Relaxed crystal structures

MnGeP2 (I-42d), relaxed in PBE:
{"group": "I-42d", "cell": {"a": 5.543, "c": 10.585}, "sites": [["Mn", "4a", 0, 0, 0], ["Ge", "4b", 0, 0, 0.5], ["P", "8d", 0.2513, 0.25, 0.125]]}

CaMnP2 (I-42d), relaxed in PBE:
{"group": "I-42d", "cell": {"a": 6.781, "c": 7.242}, "sites": [["Mn", "4a", 0, 0, 0], ["Ca", "4b", 0, 0, 0.5], ["P", "8d", 0.1762, 0.25, 0.125]]}

CrGeP2 (I-42d), relaxed in PBE:
{"group": "I-42d", "cell": {"a": 5.565, "c": 10.46}, "sites": [["Cr", "4a", 0, 0, 0], ["Ge", "4b", 0, 0, 0.5], ["P", "8d", 0.2464, 0.25, 0.125]]}

CrAlP2 (I-42d), relaxed in PBE:
{"group": "I-42d", "cell": {"a": 5.51, "c": 10.722}, "sites": [["Cr", "4a", 0, 0, 0], ["Al", "4b", 0, 0, 0.5], ["P", "8d", 0.2432, 0.25, 0.125]]}
